Relaxed structures: SrPb2O2I2

Biaxial strain was applied to SrPb2O2I2 in the (001) plane. Positive strain is tensile. Indices refer to the conventional cell of the ordered crystal (C2/m). The atoms and the rest of the lattice relaxed, so that the only stress is the imposed one.

SrPb2O2I2 (C2/m), relaxed in optB88-vdW (CP2K):
{"group": "C2/m", "cell": {"a": 13.659, "b": 4.194, "c": 8.801, "beta": 123.44}, "sites": [["I", "4i", 0.0748, 0.5, 0.3315], ["O", "4i", 0.1985, 0, 0.0618], ["Pb", "4i", 0.1946, 0, 0.797], ["Sr", "2a", 0, 0, 0]]}

SrPb2O2I2 (C2/m), +1% biaxial strain in the (001) plane, relaxed in r2SCAN+rVV10 (our DFT code):
{"group": "C2/m", "cell": {"a": 13.548, "b": 4.143, "c": 8.715, "beta": 125.46}, "sites": [["I", "4i", 0.0759, 0.5, 0.3382], ["O", "4i", 0.2004, 0, 0.0626], ["Pb", "4i", 0.1904, 0, 0.7967], ["Sr", "2a", 0, 0, 0]]}

SrPb2O2I2 (C2/m), +1% biaxial strain in the (001) plane, relaxed in rVV10 (our DFT code):
{"group": "C2/m", "cell": {"a": 13.687, "b": 4.19, "c": 8.685, "beta": 124.86}, "sites": [["I", "4i", 0.0763, 0.5, 0.3415], ["O", "4i", 0.199, 0, 0.0649], ["Pb", "4i", 0.1916, 0, 0.7931], ["Sr", "2a", 0, 0, 0]]}

SrPb2O2I2 (C2/m), +2% biaxial strain in the (001) plane, relaxed in r2SCAN+rVV10 (our DFT code):
{"group": "C2/m", "cell": {"a": 13.677, "b": 4.184, "c": 8.712, "beta": 126.13}, "sites": [["I", "4i", 0.0746, 0.5, 0.3379], ["O", "4i", 0.2003, 0, 0.0627], ["Pb", "4i", 0.1907, 0, 0.7974], ["Sr", "2a", 0, 0, 0]]}

SrPb2O2I2 (C2/m), +2% biaxial strain in the (001) plane, relaxed in rVV10 (our DFT code):
{"group": "C2/m", "cell": {"a": 13.816, "b": 4.231, "c": 8.673, "beta": 125.44}, "sites": [["I", "4i", 0.0759, 0.5, 0.3418], ["O", "4i", 0.1987, 0, 0.0647], ["Pb", "4i", 0.1922, 0, 0.7936], ["Sr", "2a", 0, 0, 0]]}

SrPb2O2I2 (C2/m), +3% biaxial strain in the (001) plane, relaxed in r2SCAN+rVV10 (our DFT code):
{"group": "C2/m", "cell": {"a": 13.811, "b": 4.225, "c": 8.709, "beta": 126.77}, "sites": [["I", "4i", 0.0735, 0.5, 0.3375], ["O", "4i", 0.2001, 0, 0.0626], ["Pb", "4i", 0.1913, 0, 0.7981], ["Sr", "2a", 0, 0, 0]]}

SrPb2O2I2 (C2/m), +3% biaxial strain in the (001) plane, relaxed in rVV10 (our DFT code):
{"group": "C2/m", "cell": {"a": 13.951, "b": 4.273, "c": 8.666, "beta": 126.1}, "sites": [["I", "4i", 0.0756, 0.5, 0.342], ["O", "4i", 0.1983, 0, 0.0643], ["Pb", "4i", 0.1929, 0, 0.7943], ["Sr", "2a", 0, 0, 0]]}

SrPb2O2I2 (C2/m), +3% biaxial strain in the (001) plane, relaxed in optB88-vdW (CP2K):
{"group": "C2/m", "cell": {"a": 14.058, "b": 4.318, "c": 8.733, "beta": 124.87}, "sites": [["I", "4i", 0.0731, 0.5, 0.3315], ["O", "4i", 0.1967, 0, 0.0602], ["Pb", "4i", 0.1979, 0, 0.7991], ["Sr", "2a", 0, 0, 0]]}

SrPb2O2I2 (C2/m), +3% biaxial strain in the (001) plane, other dimensions held, relaxed in r2SCAN+rVV10 (our DFT code):
{"group": "C2/m", "cell": {"a": 13.819, "b": 4.225, "c": 8.786, "beta": 125.36}, "sites": [["I", "4i", 0.0701, 0.5, 0.3318], ["O", "4i", 0.1991, 0, 0.0606], ["Pb", "4i", 0.1945, 0, 0.8026], ["Sr", "2a", 0, 0, 0]]}

SrPb2O2I2 (C2/m), +3% biaxial strain in the (001) plane, other dimensions held, relaxed in rVV10 (our DFT code):
{"group": "C2/m", "cell": {"a": 13.962, "b": 4.273, "c": 8.783, "beta": 125.1}, "sites": [["I", "4i", 0.073, 0.5, 0.3367], ["O", "4i", 0.1977, 0, 0.0625], ["Pb", "4i", 0.1949, 0, 0.7986], ["Sr", "2a", 0, 0, 0]]}
